Relaxed structures from a DFT study of interstitial H at the coincidence interface of C54 TiSi2(001) with Ta-terminated WC-type TaN(0001)

They can include metastable forms and reference structures, such as a clean host or a free molecule. Learned potentials proposed many of the starting structures, and made any amorphous part.

A slab (HN57Si84Ta76Ti42), relaxed in r2SCAN with the first 59 atoms held:
260
Lattice="11.873 4.1324 0 2.3153 12.3972 0 0 0 34.83" pbc="T T F"
N 11.844 4.145 13.745
N 8.96 4.377 13.738
N 6.085 4.59 13.733
N 10.556 6.762 13.746
N 7.686 6.989 13.722
N 4.837 7.207 13.717
N 1.982 7.398 13.747
N 12.201 9.172 13.735
N 6.466 9.595 13.705
N 3.54 9.807 13.711
N 9.671 14.342 13.713
N 4.454 2.196 13.775
N 1.575 2.393 13.783
N 3.201 4.788 13.755
N 9.325 9.377 13.777
N 10.945 11.767 13.788
N 8.063 11.978 13.762
N 5.159 12.203 13.761
N 12.563 14.166 13.763
Ta 7.452 3.585 15.12
Ta 4.952 8.907 15.101
Ta 4.6 3.892 15.247
Ta 1.677 4.059 15.21
Ta 11.893 5.793 15.221
Ta 8.993 6.063 15.205
Ta 6.201 6.26 15.228
Ta 3.402 6.442 15.21
Ta 10.73 8.451 15.205
Ta 7.803 8.623 15.22
Ta 2.095 9.028 15.248
Ta 12.369 10.837 15.216
Ta 6.556 11.261 15.179
Ta 3.634 11.432 15.209
Ta 11.091 13.462 15.218
Ta 8.157 13.649 15.183
Ta 2.965 1.464 15.34
Ta 9.436 11.041 15.331
Ta 12.641 15.888 15.252
Si 10.111 5.504 17.448
Si 2.297 7.098 17.423
Si 11.968 9.564 17.449
Si 7.32 9.838 17.435
Si 5.025 10.939 17.399
Si 9.688 13.972 17.405
Si 5.088 2.686 17.46
Si 5.08 5.472 17.479
Si 7.348 7.04 17.46
Si 12.4 7.008 17.458
Ti 7.539 4.386 17.619
Ti 4.884 8.118 17.614
Si 2.646 9.87 17.597
Si 12.076 15.005 17.581
Ti 2.792 4.176 17.679
Ti 9.619 8.371 17.657
Ti 11.904 12.332 17.666
Ti 2.766 12.532 17.655
Ti 7.364 12.45 17.655
Si 2.771 1.491 17.88
Si 9.625 11.016 17.877
Ta 2.973 1.469 6.51
Ta 7.47 3.642 6.503
Ta 4.588 3.86 6.507
Ta 1.707 4.078 6.51
Ta 11.966 5.819 6.509
Ta 9.086 6.036 6.504
Ta 6.204 6.253 6.501
Ta 3.323 6.47 6.504
Ta 10.701 8.429 6.508
Ta 7.821 8.647 6.503
Ta 4.939 8.864 6.5
Ta 2.058 9.081 6.504
Ta 12.316 10.82 6.508
Ta 9.436 11.039 6.509
Ta 6.555 11.258 6.506
Ta 3.674 11.475 6.505
Ta 11.05 13.43 6.507
Ta 8.169 13.648 6.508
Ta 12.666 15.823 6.506
N 4.471 2.192 7.983
N 1.591 2.411 7.985
N 11.849 4.152 7.981
N 8.969 4.368 7.977
N 6.086 4.585 7.976
N 3.206 4.802 7.981
N 10.585 6.762 7.981
N 7.704 6.979 7.975
N 4.822 7.195 7.973
N 1.941 7.413 7.979
N 12.2 9.153 7.983
N 9.32 9.373 7.981
N 6.439 9.59 7.975
N 3.556 9.807 7.976
N 10.934 11.763 7.983
N 8.055 11.981 7.982
N 5.172 12.2 7.981
N 12.549 14.155 7.979
N 9.668 14.371 7.98
Ta 2.971 1.469 9.411
Ta 7.468 3.642 9.397
Ta 4.586 3.859 9.404
Ta 1.706 4.077 9.408
Ta 11.964 5.819 9.407
Ta 9.084 6.036 9.399
Ta 6.204 6.253 9.395
Ta 3.322 6.469 9.399
Ta 10.7 8.429 9.405
Ta 7.821 8.647 9.398
Ta 4.939 8.864 9.392
Ta 2.058 9.08 9.4
Ta 12.316 10.82 9.406
Ta 9.436 11.039 9.409
Ta 6.554 11.258 9.401
Ta 3.672 11.475 9.401
Ta 11.05 13.429 9.404
Ta 8.168 13.647 9.404
Ta 12.665 15.823 9.402
N 4.823 7.195 10.845
N 6.442 9.592 10.847
N 3.555 9.808 10.849
N 4.466 2.191 10.867
N 1.59 2.409 10.869
N 11.846 4.152 10.86
N 8.968 4.368 10.852
N 6.084 4.584 10.852
N 3.205 4.799 10.859
N 10.582 6.762 10.859
N 7.703 6.98 10.851
N 1.944 7.412 10.858
N 12.2 9.154 10.862
N 9.322 9.376 10.861
N 10.935 11.761 10.864
N 8.057 11.98 10.861
N 5.171 12.204 10.863
N 12.551 14.155 10.859
N 9.668 14.368 10.854
Ta 2.965 1.468 12.334
Ta 7.467 3.639 12.291
Ta 4.583 3.855 12.313
Ta 1.704 4.075 12.317
Ta 11.957 5.819 12.316
Ta 9.082 6.037 12.303
Ta 6.2 6.252 12.294
Ta 3.327 6.464 12.304
Ta 10.699 8.433 12.312
Ta 7.825 8.654 12.299
Ta 4.942 8.866 12.281
Ta 2.059 9.081 12.308
Ta 12.321 10.821 12.314
Ta 9.443 11.039 12.332
Ta 6.557 11.261 12.303
Ta 3.67 11.477 12.304
Ta 11.054 13.424 12.311
Ta 8.168 13.643 12.307
Ta 12.662 15.821 12.311
Ti 3.792 6.25 19.622
Ti 8.611 6.254 19.615
Si 8.684 3.511 19.706
Si 6.181 4.845 19.685
Si 10.969 4.836 19.721
Si 1.405 4.876 19.692
Si 10.997 7.622 19.676
Si 6.228 7.658 19.691
Si 3.727 8.992 19.705
Ti 6.156 10.38 19.7
Si 13.294 11.805 19.724
Ti 8.563 14.522 19.713
Ti 1.458 2.144 19.804
Si 3.915 3.477 19.785
Si 8.49 9.028 19.77
Ti 10.945 10.356 19.795
Si 3.854 11.78 19.792
Si 8.533 11.796 19.829
Si 6.19 13.108 19.835
Si 10.864 13.125 19.802
Ti 13.299 14.519 19.778
Si 3.786 4.878 21.846
Si 8.548 4.875 21.827
Ti 6.201 6.245 21.832
Si 3.844 7.628 21.828
Si 8.607 7.626 21.827
Si 6.128 8.972 21.844
Si 1.448 0.722 21.902
Ti 3.852 2.125 21.927
Si 1.502 3.544 21.9
Si 6.269 3.53 21.866
Ti 10.972 6.248 21.861
Ti 1.435 6.25 21.86
Si 10.903 8.954 21.882
Ti 3.787 10.369 21.88
Ti 8.541 10.378 21.909
Si 6.196 11.744 21.908
Si 10.943 11.779 21.888
Si 13.271 13.122 21.883
Si 8.513 13.154 21.912
Ti 10.916 14.544 21.884
Si 13.326 15.91 21.892
Si 4.969 6.917 23.947
Si 0.307 1.433 24.026
Si 2.591 2.808 24.023
Si 7.361 2.8 24.018
Ti 5.009 4.177 23.993
Ti 9.766 4.189 23.991
Si 2.662 5.567 24.012
Si 7.416 5.564 23.99
Si 9.721 6.922 23.962
Ti 2.628 8.315 23.999
Ti 7.38 8.312 23.972
Ti 12.123 8.314 24.012
Si 5.032 9.715 23.972
Si 9.788 9.699 23.987
Si 2.571 11.067 24.034
Si 7.337 11.072 24.036
Si 12.099 11.067 23.978
Ti 4.978 12.46 24.019
Ti 9.748 12.459 24.013
Si 7.39 13.828 24.039
Si 12.145 13.847 23.981
Si 5.014 2.792 26.144
Si 4.993 5.595 26.105
Si 9.751 5.588 26.099
Si 7.312 6.936 26.116
Si 12.08 6.943 26.146
Ti 4.996 8.308 26.073
Ti 9.733 8.31 26.112
Si 7.412 9.694 26.129
Si 12.122 9.742 26.114
Si 4.986 11.03 26.109
Si 9.724 11.037 26.122
Ti 12.125 12.454 26.102
Si 12.13 15.184 26.122
Si 2.674 1.454 26.154
Ti 2.623 4.18 26.206
Ti 7.392 4.185 26.203
Si 2.559 6.941 26.153
Si 2.689 9.689 26.177
Ti 2.614 12.453 26.236
Ti 7.345 12.455 26.229
Si 9.79 13.819 26.158
Ti 1.415 2.174 28.238
Si 8.763 3.403 28.248
Si 1.277 4.959 28.228
Si 6.013 4.985 28.243
Si 10.777 5.022 28.215
Ti 8.493 6.239 28.238
Ti 6.211 10.381 28.241
Si 8.719 11.73 28.235
Ti 8.601 14.515 28.248
Si 4.009 3.397 28.289
Ti 3.751 6.248 28.261
Si 6.162 7.683 28.268
Si 10.948 7.677 28.283
Si 3.959 8.924 28.31
Si 8.519 8.952 28.269
Ti 10.921 10.388 28.295
Si 3.861 11.55 28.341
Si 13.277 11.853 28.313
Si 10.999 13.109 28.298
Si 5.91 13.162 28.319
Ti 13.362 14.573 28.311
H 2.768 11.324 29.559

A slab (HN57Si84Ta76Ti42), relaxed in r2SCAN with the first 59 atoms held:
260
Lattice="11.873 4.1324 0 2.3153 12.3972 0 0 0 34.83" pbc="T T F"
N 11.844 4.145 13.745
N 8.96 4.377 13.738
N 6.085 4.59 13.733
N 10.556 6.762 13.746
N 7.686 6.989 13.722
N 4.837 7.207 13.717
N 1.982 7.398 13.747
N 12.201 9.172 13.735
N 6.466 9.595 13.705
N 3.54 9.807 13.711
N 9.671 14.342 13.713
N 4.454 2.196 13.775
N 1.575 2.393 13.783
N 3.201 4.788 13.755
N 9.325 9.377 13.777
N 10.945 11.767 13.788
N 8.063 11.978 13.762
N 5.159 12.203 13.761
N 12.563 14.166 13.763
Ta 7.452 3.585 15.12
Ta 4.952 8.907 15.101
Ta 4.6 3.892 15.247
Ta 1.677 4.059 15.21
Ta 11.893 5.793 15.221
Ta 8.993 6.063 15.205
Ta 6.201 6.26 15.228
Ta 3.402 6.442 15.21
Ta 10.73 8.451 15.205
Ta 7.803 8.623 15.22
Ta 2.095 9.028 15.248
Ta 12.369 10.837 15.216
Ta 6.556 11.261 15.179
Ta 3.634 11.432 15.209
Ta 11.091 13.462 15.218
Ta 8.157 13.649 15.183
Ta 2.965 1.464 15.34
Ta 9.436 11.041 15.331
Ta 12.641 15.888 15.252
Si 10.111 5.504 17.448
Si 2.297 7.098 17.423
Si 11.968 9.564 17.449
Si 7.32 9.838 17.435
Si 5.025 10.939 17.399
Si 9.688 13.972 17.405
Si 5.088 2.686 17.46
Si 5.08 5.472 17.479
Si 7.348 7.04 17.46
Si 12.4 7.008 17.458
Ti 7.539 4.386 17.619
Ti 4.884 8.118 17.614
Si 2.646 9.87 17.597
Si 12.076 15.005 17.581
Ti 2.792 4.176 17.679
Ti 9.619 8.371 17.657
Ti 11.904 12.332 17.666
Ti 2.766 12.532 17.655
Ti 7.364 12.45 17.655
Si 2.771 1.491 17.88
Si 9.625 11.016 17.877
Ta 2.973 1.469 6.51
Ta 7.47 3.642 6.503
Ta 4.588 3.86 6.507
Ta 1.707 4.078 6.51
Ta 11.966 5.819 6.509
Ta 9.086 6.036 6.504
Ta 6.204 6.253 6.501
Ta 3.323 6.47 6.504
Ta 10.701 8.429 6.508
Ta 7.821 8.647 6.503
Ta 4.939 8.864 6.5
Ta 2.058 9.081 6.504
Ta 12.316 10.82 6.508
Ta 9.436 11.039 6.509
Ta 6.555 11.258 6.506
Ta 3.674 11.475 6.505
Ta 11.05 13.43 6.507
Ta 8.169 13.648 6.508
Ta 12.666 15.823 6.506
N 4.471 2.192 7.983
N 1.591 2.411 7.985
N 11.849 4.152 7.981
N 8.969 4.368 7.977
N 6.086 4.585 7.976
N 3.206 4.802 7.981
N 10.585 6.762 7.981
N 7.704 6.979 7.975
N 4.822 7.195 7.974
N 1.941 7.413 7.979
N 12.2 9.153 7.983
N 9.32 9.373 7.981
N 6.439 9.59 7.975
N 3.556 9.807 7.976
N 10.934 11.763 7.983
N 8.055 11.981 7.982
N 5.172 12.2 7.981
N 12.549 14.155 7.979
N 9.668 14.371 7.98
Ta 2.971 1.469 9.411
Ta 7.468 3.642 9.397
Ta 4.586 3.858 9.404
Ta 1.707 4.077 9.408
Ta 11.964 5.819 9.407
Ta 9.084 6.036 9.399
Ta 6.204 6.253 9.395
Ta 3.322 6.469 9.399
Ta 10.7 8.429 9.405
Ta 7.821 8.647 9.398
Ta 4.939 8.864 9.392
Ta 2.058 9.08 9.4
Ta 12.316 10.82 9.406
Ta 9.436 11.039 9.409
Ta 6.554 11.258 9.401
Ta 3.672 11.475 9.401
Ta 11.05 13.429 9.404
Ta 8.168 13.647 9.404
Ta 12.665 15.823 9.402
N 4.823 7.195 10.845
N 6.442 9.592 10.847
N 3.555 9.808 10.849
N 4.466 2.191 10.867
N 1.59 2.409 10.869
N 11.846 4.152 10.86
N 8.968 4.368 10.852
N 6.084 4.584 10.852
N 3.205 4.799 10.859
N 10.582 6.762 10.859
N 7.703 6.98 10.851
N 1.944 7.412 10.858
N 12.2 9.154 10.862
N 9.322 9.376 10.861
N 10.935 11.761 10.864
N 8.057 11.98 10.861
N 5.171 12.204 10.863
N 12.551 14.155 10.859
N 9.668 14.368 10.854
Ta 2.965 1.468 12.334
Ta 7.467 3.639 12.291
Ta 4.583 3.855 12.313
Ta 1.704 4.075 12.317
Ta 11.957 5.819 12.316
Ta 9.082 6.037 12.303
Ta 6.2 6.252 12.294
Ta 3.327 6.464 12.304
Ta 10.699 8.433 12.312
Ta 7.825 8.654 12.299
Ta 4.942 8.866 12.281
Ta 2.059 9.081 12.308
Ta 12.321 10.821 12.314
Ta 9.443 11.039 12.332
Ta 6.557 11.261 12.303
Ta 3.67 11.477 12.304
Ta 11.054 13.424 12.311
Ta 8.168 13.643 12.307
Ta 12.662 15.821 12.311
Ti 3.795 6.251 19.623
Ti 8.616 6.259 19.615
Si 8.681 3.51 19.701
Si 10.974 4.839 19.718
Si 1.406 4.879 19.699
Si 6.188 4.853 19.685
Si 11.003 7.627 19.675
Si 6.231 7.66 19.694
Si 3.723 8.986 19.708
Ti 6.152 10.378 19.701
Si 13.294 11.799 19.727
Ti 8.564 14.521 19.71
Ti 1.462 2.146 19.804
Si 3.917 3.479 19.78
Si 8.486 9.028 19.772
Ti 10.943 10.355 19.799
Si 3.851 11.778 19.793
Si 8.529 11.79 19.83
Si 6.192 13.106 19.832
Si 10.86 13.118 19.802
Ti 13.296 14.515 19.777
Si 3.788 4.881 21.847
Si 8.554 4.88 21.818
Ti 6.193 6.254 21.837
Si 3.852 7.625 21.841
Si 8.614 7.63 21.838
Si 1.457 0.723 21.896
Ti 3.851 2.131 21.916
Si 1.507 3.547 21.9
Si 6.267 3.533 21.851
Ti 1.433 6.252 21.876
Ti 10.968 6.257 21.854
Si 6.126 8.97 21.857
Si 10.897 8.957 21.9
Ti 3.799 10.357 21.882
Ti 8.55 10.371 21.915
Si 6.195 11.745 21.904
Si 10.95 11.774 21.9
Si 13.271 13.12 21.888
Si 8.518 13.151 21.901
Ti 10.929 14.538 21.874
Si 13.322 15.913 21.877
Si 7.434 5.589 23.944
Si 0.31 1.452 23.98
Si 2.61 2.812 24.039
Si 7.374 2.795 23.965
Ti 5.027 4.2 23.991
Ti 9.773 4.193 23.981
Si 2.679 5.565 24.007
Si 4.972 6.926 24.006
Si 9.738 6.939 24.007
Ti 2.625 8.306 23.998
Ti 7.384 8.315 23.985
Ti 12.139 8.323 24.019
Si 5.027 9.693 24.022
Si 9.798 9.698 24.032
Si 2.573 11.063 23.977
Si 7.326 11.053 24.006
Si 12.088 11.067 24.012
Ti 9.726 12.442 24.015
Ti 4.983 12.452 24.024
Si 7.383 13.844 24.013
Si 12.135 13.826 24.01
Si 5.013 2.788 26.12
Ti 7.431 4.194 26.07
Si 9.848 5.553 26.13
Si 2.606 6.929 26.128
Si 7.411 6.913 26.106
Si 12.183 6.904 26.123
Si 2.585 9.729 26.105
Si 7.366 9.712 26.121
Si 12.131 9.716 26.133
Ti 7.349 12.441 26.131
Ti 2.611 12.452 26.103
Si 9.729 13.873 26.121
Si 12.053 15.199 26.126
Si 2.737 1.444 26.174
Ti 2.66 4.201 26.229
Si 5.109 5.563 26.169
Ti 5.002 8.312 26.203
Ti 9.774 8.313 26.219
Si 4.918 11.064 26.165
Si 9.666 11.073 26.163
Ti 12.084 12.447 26.195
Si 8.576 3.506 28.248
Ti 8.669 6.249 28.241
Si 3.613 9.118 28.231
Ti 10.883 10.395 28.248
Ti 1.563 2.129 28.269
Si 6.358 4.77 28.299
Si 11.021 4.817 28.295
Si 1.247 4.937 28.256
Ti 3.842 6.3 28.261
Si 6.377 7.46 28.258
Si 11.143 7.456 28.264
Si 1.583 7.582 28.266
Si 8.371 9.069 28.251
Ti 6.093 10.303 28.266
Si 3.744 11.84 28.319
Si 8.498 11.784 28.33
Si 6.176 12.938 28.349
Si 10.731 13.19 28.254
Ti 8.481 14.538 28.267
Ti 13.228 14.515 28.264
Si 4.019 3.679 28.357
H 3.775 4.819 29.516

A slab (HN57Si84Ta76Ti42), relaxed in r2SCAN with the first 59 atoms held:
260
Lattice="11.873 4.1324 0 2.3153 12.3972 0 0 0 34.83" pbc="T T F"
N 11.844 4.145 13.745
N 8.96 4.377 13.738
N 6.085 4.59 13.733
N 10.556 6.762 13.746
N 7.686 6.989 13.722
N 4.837 7.207 13.717
N 1.982 7.398 13.747
N 12.201 9.172 13.735
N 6.466 9.595 13.705
N 3.54 9.807 13.711
N 9.671 14.342 13.713
N 4.454 2.196 13.775
N 1.575 2.393 13.783
N 3.201 4.788 13.755
N 9.325 9.377 13.777
N 10.945 11.767 13.788
N 8.063 11.978 13.762
N 5.159 12.203 13.761
N 12.563 14.166 13.763
Ta 7.452 3.585 15.12
Ta 4.952 8.907 15.101
Ta 4.6 3.892 15.247
Ta 1.677 4.059 15.21
Ta 11.893 5.793 15.221
Ta 8.993 6.063 15.205
Ta 6.201 6.26 15.228
Ta 3.402 6.442 15.21
Ta 10.73 8.451 15.205
Ta 7.803 8.623 15.22
Ta 2.095 9.028 15.248
Ta 12.369 10.837 15.216
Ta 6.556 11.261 15.179
Ta 3.634 11.432 15.209
Ta 11.091 13.462 15.218
Ta 8.157 13.649 15.183
Ta 2.965 1.464 15.34
Ta 9.436 11.041 15.331
Ta 12.641 15.888 15.252
Si 10.111 5.504 17.448
Si 2.297 7.098 17.423
Si 11.968 9.564 17.449
Si 7.32 9.838 17.435
Si 5.025 10.939 17.399
Si 9.688 13.972 17.405
Si 5.088 2.686 17.46
Si 5.08 5.472 17.479
Si 7.348 7.04 17.46
Si 12.4 7.008 17.458
Ti 7.539 4.386 17.619
Ti 4.884 8.118 17.614
Si 2.646 9.87 17.597
Si 12.076 15.005 17.581
Ti 2.792 4.176 17.679
Ti 9.619 8.371 17.657
Ti 11.904 12.332 17.666
Ti 2.766 12.532 17.655
Ti 7.364 12.45 17.655
Si 2.771 1.491 17.88
Si 9.625 11.016 17.877
Ta 2.973 1.469 6.51
Ta 7.47 3.642 6.503
Ta 4.588 3.86 6.507
Ta 1.707 4.078 6.51
Ta 11.966 5.819 6.509
Ta 9.086 6.036 6.504
Ta 6.204 6.253 6.501
Ta 3.323 6.47 6.504
Ta 10.701 8.429 6.508
Ta 7.821 8.647 6.503
Ta 4.939 8.864 6.5
Ta 2.058 9.081 6.504
Ta 12.316 10.82 6.508
Ta 9.436 11.039 6.509
Ta 6.555 11.258 6.506
Ta 3.674 11.475 6.505
Ta 11.05 13.43 6.507
Ta 8.169 13.648 6.508
Ta 12.666 15.823 6.506
N 4.471 2.192 7.983
N 1.591 2.411 7.985
N 11.849 4.152 7.981
N 8.969 4.368 7.977
N 6.086 4.585 7.976
N 3.206 4.802 7.981
N 10.585 6.762 7.981
N 7.704 6.979 7.975
N 4.822 7.195 7.974
N 1.941 7.413 7.979
N 12.2 9.153 7.983
N 9.32 9.373 7.981
N 6.439 9.59 7.975
N 3.556 9.807 7.976
N 10.934 11.763 7.983
N 8.055 11.981 7.982
N 5.172 12.2 7.981
N 12.549 14.155 7.979
N 9.668 14.371 7.98
Ta 2.971 1.469 9.411
Ta 7.468 3.642 9.397
Ta 4.586 3.859 9.404
Ta 1.706 4.077 9.408
Ta 11.964 5.819 9.407
Ta 9.084 6.036 9.399
Ta 6.204 6.253 9.395
Ta 3.322 6.469 9.399
Ta 10.7 8.429 9.405
Ta 7.821 8.647 9.398
Ta 4.939 8.864 9.392
Ta 2.058 9.08 9.4
Ta 12.316 10.82 9.406
Ta 9.436 11.039 9.409
Ta 6.554 11.258 9.401
Ta 3.672 11.475 9.401
Ta 11.05 13.429 9.404
Ta 8.168 13.647 9.404
Ta 12.665 15.823 9.402
N 4.823 7.195 10.845
N 6.442 9.592 10.847
N 3.555 9.808 10.849
N 4.466 2.191 10.867
N 1.59 2.409 10.869
N 11.846 4.152 10.86
N 8.968 4.368 10.852
N 6.084 4.584 10.852
N 3.205 4.799 10.859
N 10.582 6.762 10.859
N 7.703 6.98 10.851
N 1.944 7.412 10.858
N 12.2 9.154 10.862
N 9.322 9.376 10.861
N 10.935 11.761 10.864
N 8.057 11.98 10.861
N 5.171 12.204 10.863
N 12.551 14.155 10.859
N 9.668 14.368 10.854
Ta 2.965 1.468 12.334
Ta 7.467 3.639 12.291
Ta 4.583 3.855 12.313
Ta 1.704 4.075 12.317
Ta 11.957 5.819 12.316
Ta 9.082 6.037 12.303
Ta 6.2 6.252 12.294
Ta 3.327 6.464 12.304
Ta 10.699 8.433 12.312
Ta 7.825 8.654 12.299
Ta 4.942 8.866 12.281
Ta 2.059 9.081 12.308
Ta 12.321 10.821 12.314
Ta 9.443 11.039 12.332
Ta 6.557 11.261 12.303
Ta 3.67 11.477 12.304
Ta 11.054 13.424 12.311
Ta 8.168 13.643 12.307
Ta 12.662 15.821 12.311
Ti 3.796 6.252 19.622
Ti 8.614 6.255 19.614
Si 8.679 3.506 19.703
Si 6.186 4.846 19.684
Si 10.969 4.833 19.718
Si 1.409 4.878 19.692
Si 10.998 7.625 19.673
Si 6.231 7.66 19.691
Si 3.725 8.991 19.711
Ti 6.155 10.379 19.701
Si 13.297 11.806 19.724
Ti 8.56 14.519 19.712
Ti 1.457 2.142 19.802
Si 3.912 3.474 19.779
Si 8.491 9.032 19.77
Ti 10.949 10.358 19.796
Si 3.852 11.775 19.799
Si 8.533 11.794 19.831
Si 6.188 13.101 19.832
Si 10.861 13.122 19.804
Ti 13.296 14.516 19.78
Si 3.794 4.878 21.836
Si 8.556 4.875 21.815
Ti 6.193 6.252 21.831
Si 3.848 7.628 21.836
Si 8.606 7.628 21.824
Si 1.453 0.722 21.901
Ti 3.861 2.119 21.915
Si 1.503 3.547 21.887
Si 6.267 3.53 21.855
Ti 10.976 6.247 21.851
Ti 1.427 6.258 21.861
Si 6.128 8.974 21.856
Si 10.903 8.955 21.883
Ti 3.794 10.362 21.893
Ti 8.543 10.378 21.916
Si 6.202 11.743 21.911
Si 10.951 11.778 21.899
Si 13.268 13.124 21.895
Si 8.511 13.15 21.915
Ti 10.927 14.538 21.884
Si 13.324 15.908 21.889
Si 7.418 5.568 23.944
Si 0.301 1.433 24.017
Si 2.602 2.786 23.99
Si 7.359 2.786 23.976
Ti 5.016 4.183 23.991
Ti 9.756 4.181 23.986
Si 2.672 5.581 23.961
Si 4.979 6.932 23.996
Si 9.737 6.929 23.957
Ti 2.636 8.322 23.999
Ti 7.394 8.317 23.976
Ti 12.136 8.32 24.008
Si 5.044 9.694 24.005
Si 9.804 9.709 23.987
Si 2.565 11.074 24.014
Si 7.332 11.069 24.048
Si 12.103 11.074 24.023
Ti 4.981 12.439 24.021
Ti 9.738 12.452 24.019
Si 12.144 13.835 24.021
Si 7.383 13.833 24.06
Si 2.656 1.469 26.119
Ti 2.641 4.194 26.087
Ti 7.39 4.188 26.087
Si 5.086 5.564 26.144
Si 9.789 5.594 26.097
Si 2.654 6.91 26.111
Si 7.385 6.892 26.086
Si 12.101 6.93 26.142
Ti 9.783 8.313 26.105
Si 2.626 9.715 26.136
Si 7.441 9.677 26.138
Si 12.194 9.7 26.146
Si 4.971 11.043 26.148
Si 9.764 11.04 26.122
Si 9.698 13.858 26.136
Si 12.041 15.223 26.144
Si 4.949 2.819 26.184
Ti 5.018 8.322 26.193
Ti 2.614 12.442 26.214
Ti 12.122 12.458 26.216
Ti 7.343 12.443 26.252
Si 10.79 4.9 28.214
Si 1.636 7.516 28.247
Si 6.373 7.545 28.209
Ti 6.228 10.319 28.232
Si 8.736 11.614 28.234
Ti 13.226 14.519 28.236
Ti 1.424 2.117 28.251
Si 8.514 3.532 28.287
Si 3.685 3.576 28.316
Si 1.483 4.814 28.289
Si 6.245 4.791 28.301
Ti 8.593 6.243 28.274
Ti 3.9 6.256 28.258
Si 10.972 7.689 28.279
Si 8.585 8.946 28.283
Si 3.634 9.108 28.284
Ti 11.02 10.397 28.263
Si 4.045 11.73 28.315
Si 10.744 13.242 28.259
Ti 8.46 14.467 28.32
Si 6.092 13.349 28.352
H 7.184 13.575 29.571
